Relaxed structures from a DFT study of the asymmetric 90.0° tilt grain boundary about [110], (-1 1 0)/(0 0 -1) in CsCl-type RuAl

They can include metastable forms and reference structures, such as a clean host or a free molecule. Learned potentials proposed many of the starting structures, and made any amorphous part.

A form of the boundary (168 Al and 168 Ru atoms), relaxed in r2SCAN:
336
Lattice="4.2186 0 0.0009 0 20.9872 -0.002 2.0982 5.401 51.0335" pbc="T T T"
Ru 1.054 3.012 1.044
Ru 1.055 11.979 1.047
Al 3.164 13.469 1.05
Ru 1.055 14.97 1.036
Al 3.164 16.47 1.048
Ru 1.055 17.975 1.045
Ru 1.055 20.991 1.047
Al 3.164 1.508 1.05
Al 3.164 4.517 1.06
Ru 1.054 6.017 1.058
Al 3.164 7.513 1.072
Ru 1.055 9.003 1.062
Al 3.164 10.492 1.066
Al 3.164 19.485 1.054
Al 1.055 1.524 3.137
Al 1.055 4.514 3.145
Al 1.055 13.472 3.142
Ru 3.164 14.964 3.148
Al 1.055 16.459 3.134
Ru 3.164 17.972 3.147
Al 1.055 19.486 3.133
Ru 3.164 3.021 3.153
Ru 3.164 6.012 3.177
Al 1.055 7.509 3.179
Ru 3.164 8.999 3.192
Al 1.055 10.489 3.177
Ru 3.164 11.98 3.174
Ru 3.164 20.999 3.15
Al 3.164 1.554 5.248
Ru 1.054 3.033 5.248
Ru 1.055 14.955 5.245
Al 3.164 16.432 5.246
Ru 1.055 17.961 5.213
Al 3.164 19.485 5.229
Ru 1.055 21.01 5.216
Al 3.164 4.51 5.297
Ru 1.055 5.988 5.267
Al 3.164 7.496 5.325
Ru 1.055 8.996 5.296
Al 3.164 10.496 5.324
Ru 1.054 12.002 5.267
Al 3.164 13.478 5.295
Al 1.054 19.486 7.245
Al 1.054 1.588 7.316
Al 1.054 7.421 7.33
Al 1.054 10.568 7.331
Al 1.055 16.398 7.315
Ru 3.164 17.939 7.292
Ru 3.164 21.034 7.292
Ru 3.164 3.028 7.419
Al 1.055 4.497 7.406
Al 1.055 13.492 7.405
Ru 3.164 14.958 7.418
Ru 3.163 5.975 7.451
Ru 3.163 8.995 7.478
Ru 3.164 12.014 7.451
Ru 1.055 17.933 9.281
Al 3.164 19.487 9.253
Ru 1.055 21.04 9.281
Ru 1.055 8.994 9.38
Al 3.164 1.542 9.513
Al 3.164 7.468 9.53
Al 3.164 10.52 9.531
Al 3.165 16.445 9.513
Ru 1.055 3.033 9.566
Al 3.165 4.503 9.633
Ru 1.055 6.037 9.589
Ru 1.055 11.95 9.589
Al 3.164 13.484 9.633
Ru 1.055 14.954 9.565
Al 1.055 19.487 11.127
Al 1.054 1.316 11.446
Al 1.055 16.67 11.446
Ru 3.164 18.152 11.435
Ru 3.164 20.822 11.436
Ru 1.055 7.806 11.542
Ru 1.057 10.183 11.541
Al 1.055 4.53 11.623
Al 1.056 13.458 11.623
Ru 3.164 6.25 11.777
Ru 3.166 11.739 11.778
Ru 3.164 2.898 11.923
Ru 3.165 15.089 11.923
Al 3.164 8.995 13.109
Ru 1.055 19.485 13.519
Al 1.054 6.595 13.642
Al 1.056 11.392 13.643
Al 3.166 17.288 13.64
Al 3.164 21.687 13.641
Al 1.055 2.693 13.739
Al 3.164 4.688 13.723
Al 3.166 13.301 13.724
Al 1.055 15.294 13.739
Ru 1.054 8.994 14.551
Ru 3.163 6.875 14.926
Ru 3.166 11.114 14.927
Ru 3.164 19.488 15.019
Ru 3.165 2.655 15.114
Ru 3.164 15.333 15.114
Ru 1.056 17.472 15.103
Ru 1.054 21.503 15.102
Ru 1.054 4.727 15.176
Ru 1.056 13.261 15.177
Al 3.164 8.995 16.325
Al 1.055 6.955 16.442
Al 1.056 11.033 16.443
Al 1.055 2.657 16.64
Al 3.164 4.814 16.585
Al 3.165 13.174 16.585
Al 1.055 15.331 16.64
Al 3.165 17.403 16.617
Al 3.164 21.571 16.616
Al 1.055 19.487 16.651
Ru 1.055 8.994 17.923
Ru 3.165 6.938 17.96
Ru 3.164 11.051 17.962
Ru 3.164 2.709 18.091
Ru 1.054 4.823 18.061
Ru 1.056 13.165 18.062
Ru 3.164 15.279 18.091
Ru 1.055 17.391 18.1
Ru 3.164 19.487 18.078
Ru 1.055 21.582 18.1
Al 3.164 4.828 19.527
Al 1.056 6.921 19.486
Al 3.164 8.995 19.474
Al 1.054 11.068 19.487
Al 3.165 13.16 19.528
Al 1.055 2.713 19.563
Al 1.055 15.274 19.564
Al 3.165 17.378 19.577
Al 1.055 19.487 19.589
Al 3.164 21.595 19.576
Ru 1.055 4.82 21.024
Ru 3.165 6.912 20.999
Ru 1.054 8.994 20.982
Ru 3.164 11.078 21
Ru 1.055 13.17 21.026
Ru 3.164 2.714 21.052
Ru 3.164 15.273 21.054
Ru 1.055 17.379 21.063
Ru 3.164 19.485 21.062
Ru 1.055 21.593 21.061
Al 1.055 2.709 22.534
Al 3.164 4.814 22.52
Al 1.055 6.909 22.506
Al 3.164 8.996 22.499
Al 1.055 11.083 22.506
Al 3.164 13.176 22.523
Al 1.055 15.277 22.539
Al 3.164 17.382 22.549
Al 1.055 19.485 22.549
Al 3.164 21.589 22.546
Ru 3.164 2.703 24.024
Ru 1.055 4.805 24.011
Ru 3.164 6.903 24.003
Ru 1.055 8.998 23.999
Ru 3.164 11.091 24.007
Ru 1.055 13.185 24.018
Ru 3.164 15.282 24.031
Ru 1.055 17.381 24.041
Ru 3.164 19.484 24.042
Ru 1.054 21.588 24.036
Al 3.165 4.803 25.506
Al 1.055 6.902 25.501
Al 3.164 8.999 25.499
Al 1.055 11.095 25.505
Al 3.164 13.192 25.517
Al 1.054 15.289 25.527
Al 3.164 17.385 25.534
Al 1.055 19.481 25.531
Al 3.163 21.581 25.528
Al 1.055 23.685 25.515
Ru 5.274 4.795 26.997
Ru 3.164 6.899 26.991
Ru 5.273 9.002 26.993
Ru 3.164 11.102 27.003
Ru 5.273 13.198 27.016
Ru 3.164 15.292 27.027
Ru 5.273 17.386 27.035
Ru 3.164 19.48 27.03
Ru 5.273 21.579 27.022
Ru 3.164 23.68 27.01
Al 3.164 4.795 28.488
Al 5.273 6.899 28.484
Al 3.164 9.002 28.485
Al 5.273 11.106 28.495
Al 3.164 13.208 28.51
Al 5.273 15.301 28.528
Al 3.164 17.387 28.534
Al 5.273 19.474 28.528
Al 3.164 21.569 28.513
Al 5.273 23.674 28.5
Ru 5.273 4.79 29.972
Ru 3.164 6.898 29.972
Ru 5.273 9.005 29.97
Ru 3.164 11.111 29.98
Ru 5.273 13.213 30.008
Ru 3.164 15.306 30.033
Ru 3.163 19.471 30.034
Ru 5.273 21.564 30.009
Ru 3.164 23.669 29.982
Ru 5.274 17.389 30.052
Al 5.273 6.897 31.444
Al 3.164 4.788 31.457
Al 3.163 9.005 31.457
Al 5.273 11.11 31.469
Al 3.163 13.223 31.506
Al 5.274 15.316 31.546
Al 5.272 19.463 31.548
Al 3.164 21.556 31.507
Al 5.273 23.67 31.47
Al 3.164 17.388 31.56
Ru 5.273 4.801 32.934
Ru 5.273 8.992 32.933
Ru 3.164 11.105 32.942
Ru 3.164 23.674 32.943
Ru 3.164 6.896 32.956
Ru 5.272 13.219 32.971
Ru 5.274 21.56 32.973
Ru 3.164 15.332 33.072
Ru 5.273 17.389 33.111
Ru 3.163 19.445 33.073
Al 3.164 4.812 34.418
Al 5.273 6.896 34.382
Al 3.163 8.98 34.417
Al 5.273 11.053 34.394
Al 3.163 13.209 34.448
Al 3.164 21.569 34.449
Al 5.273 23.727 34.394
Al 5.272 15.351 34.59
Al 5.273 19.428 34.591
Al 3.164 17.389 34.709
Ru 5.274 4.881 35.932
Ru 5.271 8.911 35.931
Ru 3.164 11.05 35.92
Ru 5.272 13.123 35.857
Ru 5.273 21.656 35.858
Ru 3.163 23.728 35.919
Ru 3.164 6.896 36.014
Ru 3.162 15.27 36.106
Ru 3.165 19.508 36.108
Ru 5.274 17.389 36.482
Al 5.273 11.089 37.294
Al 3.162 13.083 37.31
Al 3.164 21.696 37.311
Al 5.273 23.69 37.294
Al 3.164 4.696 37.393
Al 3.162 9.095 37.393
Al 5.272 14.991 37.391
Al 5.274 19.788 37.391
Ru 5.273 6.898 37.515
Al 3.164 17.388 37.925
Ru 3.163 11.295 39.111
Ru 3.164 23.485 39.111
Ru 3.162 14.644 39.255
Ru 3.164 20.133 39.256
Al 5.272 12.926 39.411
Al 5.273 21.854 39.411
Ru 5.271 16.2 39.492
Ru 5.273 18.577 39.492
Ru 3.164 5.562 39.597
Ru 3.164 8.231 39.598
Al 5.273 9.713 39.588
Al 5.274 25.067 39.587
Al 5.273 6.897 39.907
Al 3.164 12.899 41.401
Ru 5.273 14.433 41.445
Ru 5.273 20.346 41.444
Al 3.163 21.88 41.401
Al 3.163 9.939 41.52
Ru 5.273 11.43 41.468
Al 3.164 15.864 41.502
Al 3.164 18.915 41.503
Ru 5.273 23.35 41.468
Al 3.164 24.842 41.52
Ru 5.273 17.389 41.653
Ru 5.273 5.343 41.753
Al 3.164 6.897 41.781
Ru 5.273 8.451 41.753
Ru 3.164 11.425 43.616
Al 5.273 12.892 43.629
Ru 3.164 14.37 43.583
Ru 3.165 17.389 43.556
Ru 3.165 20.409 43.583
Al 5.273 21.887 43.628
Ru 3.164 23.355 43.615
Ru 3.164 5.35 43.742
Ru 3.164 8.445 43.742
Al 5.273 9.986 43.719
Al 5.274 15.816 43.703
Al 5.274 18.963 43.703
Al 5.273 24.795 43.718
Al 5.274 6.897 43.788
Al 3.164 12.906 45.738
Al 3.164 15.887 45.709
Ru 5.273 17.388 45.738
Al 3.164 18.888 45.709
Al 3.164 21.873 45.737
Ru 5.273 5.373 45.818
Al 3.164 6.898 45.805
Ru 5.273 8.422 45.82
Al 3.164 9.952 45.788
Ru 5.273 11.429 45.789
Ru 5.273 14.382 45.767
Ru 5.273 20.396 45.767
Ru 5.274 23.351 45.786
Al 3.164 24.829 45.786
Ru 3.164 17.385 47.842
Ru 3.164 5.384 47.883
Al 5.273 6.898 47.901
Ru 3.164 8.412 47.887
Al 5.273 9.925 47.9
Ru 3.164 11.42 47.886
Al 5.273 12.911 47.892
Ru 3.164 14.403 47.859
Al 5.273 15.895 47.856
Al 5.273 18.875 47.855
Ru 3.164 20.371 47.856
Al 5.273 21.87 47.889
Ru 3.164 23.362 47.881
Al 5.273 24.859 47.897
Ru 5.273 5.392 49.986
Al 3.164 6.898 49.98
Ru 5.273 8.408 49.989
Al 3.164 9.914 49.986
Ru 5.273 11.413 49.998
Al 3.164 12.914 49.984
Ru 5.273 14.404 49.987
Al 3.164 15.891 49.967
Ru 5.273 17.381 49.971
Al 3.164 18.87 49.961
Ru 5.274 20.366 49.975
Al 3.164 21.866 49.973
Ru 5.274 23.371 49.989
Al 3.164 24.875 49.983

A form of the boundary (168 Al and 168 Ru atoms), relaxed in r2SCAN:
336
Lattice="4.2186 0 0.0008 0 20.9872 -0.0096 2.0842 -10.3131 51.1777" pbc="T T T"
Ru 3.164 1.502 1.046
Ru 3.164 10.49 1.049
Al 1.055 11.99 1.048
Ru 3.164 13.493 1.03
Al 1.055 14.992 1.044
Ru 3.164 16.491 1.046
Al 1.054 0.006 1.056
Al 1.054 3 1.056
Ru 3.164 4.497 1.056
Al 1.055 5.99 1.069
Ru 3.164 7.492 1.062
Al 1.055 8.994 1.065
Al 1.055 17.99 1.057
Ru 3.164 19.492 1.054
Al 3.164 2.997 3.15
Al 3.164 12 3.129
Ru 1.055 13.488 3.14
Al 3.164 14.977 3.137
Al 3.164 17.992 3.149
Al 3.164 0.022 3.154
Ru 1.055 1.511 3.163
Ru 1.055 4.494 3.176
Al 3.164 5.99 3.171
Ru 1.055 7.488 3.177
Al 3.164 8.986 3.163
Ru 1.055 10.49 3.163
Ru 1.055 16.485 3.156
Ru 1.055 19.5 3.164
Ru 3.164 10.517 5.233
Ru 3.164 13.476 5.245
Ru 3.164 16.47 5.234
Ru 3.164 19.512 5.243
Al 1.054 0.05 5.273
Ru 3.164 1.526 5.272
Al 1.055 2.994 5.302
Ru 3.164 4.471 5.267
Al 1.055 5.977 5.302
Ru 3.164 7.485 5.273
Al 1.055 8.992 5.283
Al 1.055 12.012 5.263
Al 1.054 14.947 5.254
Al 1.054 17.99 5.253
Ru 1.054 -1.455 7.327
Al 3.165 5.906 7.331
Al 3.165 9.07 7.285
Al 3.164 14.907 7.339
Ru 1.054 16.439 7.32
Al 3.164 17.983 7.281
Al 3.164 0.087 7.353
Al 3.164 2.998 7.444
Ru 1.055 4.463 7.43
Ru 1.055 7.488 7.407
Ru 1.055 10.539 7.361
Al 3.164 12.018 7.386
Ru 1.055 13.468 7.425
Ru 1.055 1.532 7.452
Ru 3.163 -1.454 9.323
Ru 3.164 7.507 9.295
Ru 3.163 16.427 9.327
Al 1.054 17.974 9.294
Al 1.057 9.058 9.423
Al 1.056 5.96 9.498
Ru 3.165 10.492 9.451
Al 1.054 0.041 9.551
Ru 3.163 1.532 9.61
Ru 3.165 4.526 9.581
Al 1.055 11.98 9.619
Ru 3.164 13.463 9.585
Al 1.054 14.94 9.553
Al 1.055 3.023 9.678
Al 3.163 17.977 11.169
Al 3.175 8.877 11.309
Al 3.168 6.245 11.377
Ru 1.054 -1.676 11.479
Al 3.162 -0.181 11.485
Al 3.163 15.139 11.507
Ru 1.054 16.636 11.5
Al 3.166 11.831 11.612
Al 3.163 3.081 11.65
Ru 1.06 10.291 11.687
Ru 1.057 4.823 11.916
Ru 1.053 13.52 11.948
Ru 1.053 1.415 11.967
Ru 1.025 7.647 13.222
Ru 3.154 9.531 13.59
Ru 3.162 17.936 13.557
Al 1.048 -0.813 13.681
Al 3.159 5.268 13.687
Al 1.047 11.623 13.716
Al 1.048 15.652 13.667
Al 3.158 1.201 13.777
Al 1.047 3.211 13.786
Al 3.158 13.641 13.766
Ru 3.154 7.486 14.947
Ru 1.048 5.444 14.999
Ru 1.051 17.908 15.012
Ru 3.157 -1.02 15.125
Ru 1.048 1.144 15.148
Ru 1.044 9.462 15.077
Ru 1.048 13.675 15.134
Ru 3.158 15.857 15.114
Ru 3.156 3.264 15.192
Ru 3.155 11.538 15.182
Al 3.159 -3.076 16.649
Al 1.048 -0.971 16.63
Al 1.047 3.265 16.639
Al 3.156 5.357 16.606
Al 1.044 7.411 16.609
Al 1.048 15.811 16.618
Al 3.158 1.136 16.659
Al 3.155 9.48 16.661
Al 1.046 11.617 16.67
Al 3.157 13.718 16.656
Ru 1.049 -3.071 18.084
Ru 3.157 -0.968 18.115
Ru 1.048 1.14 18.129
Ru 3.156 3.24 18.131
Ru 1.047 5.334 18.091
Ru 3.154 7.415 18.084
Ru 1.046 9.509 18.092
Ru 3.155 11.611 18.13
Ru 1.047 13.723 18.13
Ru 3.157 15.815 18.114
Al 3.157 -3.07 19.605
Al 1.047 -0.967 19.603
Al 3.157 1.132 19.613
Al 1.047 3.235 19.61
Al 3.156 5.33 19.602
Al 1.046 7.42 19.6
Al 3.156 9.512 19.61
Al 1.046 11.619 19.61
Al 3.157 13.717 19.613
Al 1.048 15.819 19.607
Ru 1.048 -3.068 21.093
Ru 3.157 -0.97 21.1
Ru 1.047 1.13 21.109
Ru 3.157 3.232 21.105
Ru 1.047 5.326 21.098
Ru 3.156 7.421 21.09
Ru 1.047 9.522 21.096
Ru 3.155 11.62 21.107
Ru 1.048 13.717 21.111
Ru 3.157 15.819 21.102
Al 3.157 -3.069 22.593
Al 1.047 -0.973 22.597
Al 3.157 1.128 22.598
Al 1.047 3.231 22.598
Al 3.156 5.33 22.596
Al 1.047 7.424 22.59
Al 3.156 9.518 22.594
Al 1.046 11.616 22.601
Al 3.157 13.721 22.6
Al 1.047 15.821 22.597
Ru 1.047 -3.07 24.091
Ru 3.157 -0.969 24.091
Ru 1.048 1.13 24.09
Ru 3.156 3.228 24.089
Ru 1.047 5.328 24.09
Ru 3.156 7.425 24.092
Ru 1.046 9.519 24.094
Ru 3.156 11.619 24.094
Ru 1.047 13.718 24.093
Ru 3.156 15.818 24.092
Al 3.157 -3.07 25.583
Al 1.047 -0.97 25.585
Al 3.157 1.129 25.586
Al 1.047 3.229 25.586
Al 3.156 5.325 25.586
Al 1.047 7.422 25.586
Al 3.155 9.521 25.587
Al 1.047 11.62 25.587
Al 3.156 13.72 25.589
Al 1.047 15.819 25.577
Ru 3.156 -5.168 27.081
Ru 5.265 -3.068 27.08
Ru 3.156 -0.968 27.079
Ru 5.266 1.131 27.079
Ru 3.157 3.226 27.081
Ru 5.266 5.323 27.082
Ru 3.157 7.423 27.084
Ru 5.265 9.521 27.083
Ru 3.156 11.62 27.082
Ru 5.265 13.721 27.082
Al 5.265 -5.171 28.575
Al 3.156 -3.07 28.573
Al 5.266 -0.965 28.572
Al 3.157 1.132 28.579
Al 5.266 3.226 28.582
Al 3.156 5.321 28.576
Al 5.266 7.42 28.574
Al 3.155 9.522 28.575
Al 5.265 11.624 28.576
Al 3.156 13.719 28.58
Ru 3.155 -5.168 30.071
Ru 5.265 -3.066 30.062
Ru 3.157 -0.969 30.065
Ru 5.266 1.129 30.077
Ru 3.157 3.23 30.083
Ru 5.265 5.324 30.074
Ru 3.156 7.419 30.068
Ru 5.265 9.521 30.064
Ru 3.156 11.62 30.072
Ru 5.265 13.719 30.08
Al 5.265 -5.168 31.566
Al 3.156 -3.067 31.559
Al 5.266 -0.968 31.563
Al 3.157 1.139 31.563
Al 5.267 3.231 31.572
Al 3.156 5.32 31.571
Al 5.265 7.416 31.562
Al 3.156 9.519 31.56
Al 5.265 11.618 31.57
Al 3.155 13.72 31.567
Ru 5.265 -3.073 33.042
Ru 3.157 -0.96 33.043
Ru 3.156 7.411 33.041
Ru 5.265 9.511 33.044
Ru 3.155 -5.165 33.059
Ru 5.266 1.142 33.08
Ru 3.158 3.236 33.089
Ru 5.266 5.316 33.081
Ru 3.156 11.619 33.058
Ru 5.264 13.721 33.089
Al 3.155 -3.067 34.516
Al 5.266 -0.966 34.502
Al 3.157 1.171 34.512
Al 5.266 7.386 34.534
Al 3.155 9.515 34.514
Al 5.264 11.622 34.543
Al 3.153 13.726 34.524
Al 5.265 -5.16 34.554
Al 5.269 3.24 34.563
Al 3.156 5.294 34.567
Ru 5.264 -3.024 36.039
Ru 3.157 -0.888 35.991
Ru 3.156 7.387 35.98
Ru 5.264 9.507 36.025
Ru 3.155 11.67 36.048
Ru 3.155 -5.207 36.059
Ru 5.268 1.188 36.096
Ru 5.262 -7.258 36.161
Ru 3.159 3.164 36.225
Ru 5.264 5.207 36.174
Al 3.154 -2.99 37.407
Al 5.265 7.44 37.387
Al 3.154 9.45 37.396
Al 5.264 -5.001 37.506
Al 5.265 -0.972 37.456
Al 3.154 5.383 37.485
Al 5.264 11.463 37.491
Ru 3.15 -7.285 37.616
Ru 3.158 1.12 37.583
Ru 5.287 3.003 37.951
Ru 5.259 -2.87 39.225
Ru 5.26 9.236 39.206
Ru 5.256 5.828 39.256
Ru 5.253 0.359 39.485
Al 3.15 7.57 39.523
Al 3.147 -1.181 39.561
Ru 5.259 -5.985 39.673
Al 3.15 -4.488 39.666
Al 3.15 10.831 39.688
Ru 5.259 12.326 39.693
Al 3.145 4.406 39.796
Al 3.137 1.774 39.864
Al 3.149 -7.326 40.003
Al 5.258 7.628 41.494
Al 5.258 -4.289 41.62
Ru 3.148 -2.812 41.587
Al 5.257 -1.329 41.554
Ru 3.148 6.125 41.591
Ru 3.149 9.119 41.563
Al 5.259 10.609 41.621
Ru 3.147 0.159 41.722
Al 5.255 1.593 41.75
Al 5.257 4.691 41.675
Ru 3.149 -5.776 41.846
Ru 3.149 12.105 41.85
Al 5.259 -7.323 41.879
Ru 3.148 3.144 41.878
Ru 5.258 -2.817 43.748
Ru 5.257 6.188 43.742
Al 3.148 7.653 43.729
Ru 5.258 9.119 43.721
Al 3.149 -4.257 43.833
Al 3.148 -1.367 43.787
Ru 5.257 0.112 43.811
Ru 5.257 3.163 43.766
Al 3.147 4.745 43.842
Al 3.149 10.564 43.819
Ru 5.258 12.106 43.846
Al 3.149 -7.332 43.891
Ru 5.258 -5.788 43.853
Al 3.148 1.581 43.887
Ru 3.149 -8.861 45.93
Al 5.258 -7.34 45.92
Ru 3.149 -5.819 45.938
Al 5.258 -4.297 45.919
Ru 3.148 -2.825 45.928
Al 5.258 -1.361 45.909
Ru 3.148 0.134 45.94
Al 5.258 1.658 45.89
Ru 3.149 3.165 45.899
Al 5.257 4.674 45.871
Ru 3.148 6.179 45.905
Al 5.258 7.657 45.871
Ru 3.149 9.125 45.901
Al 5.258 10.6 45.899
Ru 5.258 -8.849 48.009
Al 3.148 -7.341 48.023
Ru 5.258 -5.835 48.017
Al 3.148 -4.326 48.036
Ru 5.258 -2.837 48.033
Al 3.149 -1.349 48.044
Ru 5.258 0.16 48.01
Al 3.149 1.665 48.01
Ru 5.258 3.162 47.995
Al 3.149 4.66 48.001
Ru 5.258 6.157 47.997
Al 3.148 7.654 48.023
Ru 5.258 9.14 48.01
Al 3.148 10.629 48.019
Ru 3.149 -8.841 50.118
Al 5.258 -7.339 50.116
Ru 3.148 -5.84 50.127
Al 5.258 -4.342 50.128
Ru 3.149 -2.842 50.143
Al 5.258 -1.339 50.125
Ru 3.149 0.161 50.124
Al 5.258 1.657 50.107
Ru 3.149 3.158 50.11
Al 5.258 4.661 50.103
Ru 3.149 6.154 50.116
Al 5.258 7.651 50.117
Ru 3.149 9.149 50.127
Al 5.258 10.645 50.116
